Relaxed structures: Nb7Au

One point defect at a time was put into Nb7Au: Au-on-Nb antisite (site 2 of 3); Au vacancy; B interstitial. The perfect cell has 32 atoms. Its lattice was held, and the atoms relaxed.

Nb7Au (P4/mmm), relaxed in r2SCAN+rVV10:
{"group": "P4/mmm", "cell": {"a": 6.501, "c": 3.36}, "sites": [["Au", "1c", 0.5, 0.5, 0], ["Nb", "1a", 0, 0, 0], ["Nb", "2f", 0, 0.5, 0], ["Nb", "4k", 0.2443, 0.2443, 0.5]]}

A neutral Au-on-Nb antisite (site 2 of 3) in Nb7Au (P4/mmm), 32-atom cell, relaxed in r2SCAN:
{"group": "Fmmm", "cell": {"a": 13.043, "b": 13.043, "c": 13.475}, "sites": [["Au", "4a", 0, 0, 0], ["Au", "8c", 0, 0.25, 0.25], ["Au", "8h", 0, 0.2425, 0.5], ["Nb", "4b", 0, 0, 0.5], ["Nb", "8d", 0.25, 0, 0.25], ["Nb", "8e", 0.25, 0.25, 0], ["Nb", "8f", 0.25, 0.25, 0.25], ["Nb", "8g", 0.2472, 0, 0], ["Nb", "8i", 0, 0, 0.2489], ["Nb", "32p", 0.1274, 0.1249, 0.1243], ["Nb", "32p", 0.1295, 0.121, 0.3734]]}

A neutral Au-on-Nb antisite (site 2 of 3) in Nb7Au (P4/mmm), 32-atom cell, relaxed in PBEsol:
{"group": "Fmmm", "cell": {"a": 12.921, "b": 12.921, "c": 13.38}, "sites": [["Au", "4a", 0, 0, 0], ["Au", "8c", 0, 0.25, 0.25], ["Au", "8h", 0, 0.2426, 0.5], ["Nb", "4b", 0, 0, 0.5], ["Nb", "8d", 0.25, 0, 0.25], ["Nb", "8e", 0.25, 0.25, 0], ["Nb", "8f", 0.25, 0.25, 0.25], ["Nb", "8g", 0.247, 0, 0], ["Nb", "8i", 0, 0, 0.2487], ["Nb", "32p", 0.1274, 0.125, 0.1245], ["Nb", "32p", 0.1295, 0.1211, 0.3734]]}

A neutral Au-on-Nb antisite (site 2 of 3) in Nb7Au (P4/mmm), 32-atom cell, relaxed in r2SCAN+rVV10:
{"group": "Fmmm", "cell": {"a": 13.002, "b": 13.002, "c": 13.441}, "sites": [["Au", "4a", 0, 0, 0], ["Au", "8c", 0, 0.25, 0.25], ["Au", "8h", 0, 0.2426, 0.5], ["Nb", "4b", 0, 0, 0.5], ["Nb", "8d", 0.25, 0, 0.25], ["Nb", "8e", 0.25, 0.25, 0], ["Nb", "8f", 0.25, 0.25, 0.25], ["Nb", "8g", 0.2471, 0, 0], ["Nb", "8i", 0, 0, 0.2489], ["Nb", "32p", 0.1272, 0.125, 0.1243], ["Nb", "32p", 0.1294, 0.1212, 0.3734]]}

A neutral Au vacancy in Nb7Au (P4/mmm), 32-atom cell, relaxed in r2SCAN:
{"group": "I4/mmm", "cell": {"a": 9.222, "c": 13.475}, "sites": [["Au", "2a", 0, 0, 0], ["Au", "4e", 0, 0, 0.2539], ["Nb", "4c", 0, 0.5, 0], ["Nb", "4d", 0, 0.5, 0.25], ["Nb", "8f", 0.25, 0.25, 0.25], ["Nb", "8h", 0.2448, 0.2448, 0], ["Nb", "16n", 0, 0.2498, 0.3807], ["Nb", "16n", 0, 0.2555, 0.1271]]}

A neutral Au vacancy in Nb7Au (P4/mmm), 32-atom cell, relaxed in PBEsol:
{"group": "I4/mmm", "cell": {"a": 9.136, "c": 13.38}, "sites": [["Au", "2a", 0, 0, 0], ["Au", "4e", 0, 0, 0.2535], ["Nb", "4c", 0, 0.5, 0], ["Nb", "4d", 0, 0.5, 0.25], ["Nb", "8f", 0.25, 0.25, 0.25], ["Nb", "8h", 0.2456, 0.2456, 0], ["Nb", "16n", 0, 0.25, 0.3804], ["Nb", "16n", 0, 0.2557, 0.1267]]}

A neutral Au vacancy in Nb7Au (P4/mmm), 32-atom cell, relaxed in r2SCAN+rVV10:
{"group": "I4/mmm", "cell": {"a": 9.194, "c": 13.441}, "sites": [["Au", "2a", 0, 0, 0], ["Au", "4e", 0, 0, 0.2537], ["Nb", "4c", 0, 0.5, 0], ["Nb", "4d", 0, 0.5, 0.25], ["Nb", "8f", 0.25, 0.25, 0.25], ["Nb", "8h", 0.2447, 0.2447, 0], ["Nb", "16n", 0, 0.2493, 0.3808], ["Nb", "16n", 0, 0.2553, 0.1271]]}

A neutral B interstitial in Nb7Au (P4/mmm), 32-atom cell, relaxed in r2SCAN:
{"group": "Fmm2", "cell": {"a": 13.043, "b": 13.475, "c": 13.043}, "sites": [["Au", "4a", 0, 0, 0.0332], ["Au", "4a", 0, 0, 0.4969], ["Au", "8c", 0, 0.2488, 0.9997], ["B", "4a", 0, 0, 0.8802], ["Nb", "4a", 0, 0, 0.2603], ["Nb", "4a", 0, 0, 0.7184], ["Nb", "8b", 0.25, 0.25, 0.0027], ["Nb", "8b", 0.25, 0.25, 0.2533], ["Nb", "8c", 0, 0.2499, 0.7505], ["Nb", "8d", 0.2469, 0, 0.0008], ["Nb", "8d", 0.2496, 0, 0.7501], ["Nb", "16e", 0.1234, 0.1215, 0.8706], ["Nb", "16e", 0.1289, 0.1276, 0.1339], ["Nb", "16e", 0.1294, 0.1259, 0.3742], ["Nb", "16e", 0.1313, 0.1285, 0.6231]]}

A neutral B interstitial in Nb7Au (P4/mmm), 32-atom cell, relaxed in PBEsol:
{"group": "Fmm2", "cell": {"a": 12.921, "b": 13.38, "c": 12.921}, "sites": [["Au", "4a", 0, 0, 0.0337], ["Au", "4a", 0, 0, 0.4964], ["Au", "8c", 0, 0.2482, 0.9998], ["B", "4a", 0, 0, 0.88], ["Nb", "4a", 0, 0, 0.2605], ["Nb", "4a", 0, 0, 0.7177], ["Nb", "8b", 0.25, 0.25, 0.0025], ["Nb", "8b", 0.25, 0.25, 0.2534], ["Nb", "8c", 0, 0.2498, 0.7504], ["Nb", "8d", 0.2469, 0, 0.0009], ["Nb", "8d", 0.2496, 0, 0.7502], ["Nb", "16e", 0.1235, 0.1215, 0.8707], ["Nb", "16e", 0.1292, 0.1278, 0.134], ["Nb", "16e", 0.1295, 0.1262, 0.3743], ["Nb", "16e", 0.1311, 0.1284, 0.6229]]}

A neutral B interstitial in Nb7Au (P4/mmm), 32-atom cell, relaxed in r2SCAN+rVV10:
{"group": "Fmm2", "cell": {"a": 13.002, "b": 13.441, "c": 13.002}, "sites": [["Au", "4a", 0, 0, 0.0331], ["Au", "4a", 0, 0, 0.4968], ["Au", "8c", 0, 0.2487, 0.9998], ["B", "4a", 0, 0, 0.88], ["Nb", "4a", 0, 0, 0.2602], ["Nb", "4a", 0, 0, 0.7182], ["Nb", "8b", 0.25, 0.25, 0.0026], ["Nb", "8b", 0.25, 0.25, 0.2533], ["Nb", "8c", 0, 0.2498, 0.7505], ["Nb", "8d", 0.247, 0, 0.0008], ["Nb", "8d", 0.2496, 0, 0.7502], ["Nb", "16e", 0.1235, 0.1217, 0.8708], ["Nb", "16e", 0.1289, 0.1276, 0.1338], ["Nb", "16e", 0.1292, 0.126, 0.3744], ["Nb", "16e", 0.1312, 0.1286, 0.623]]}
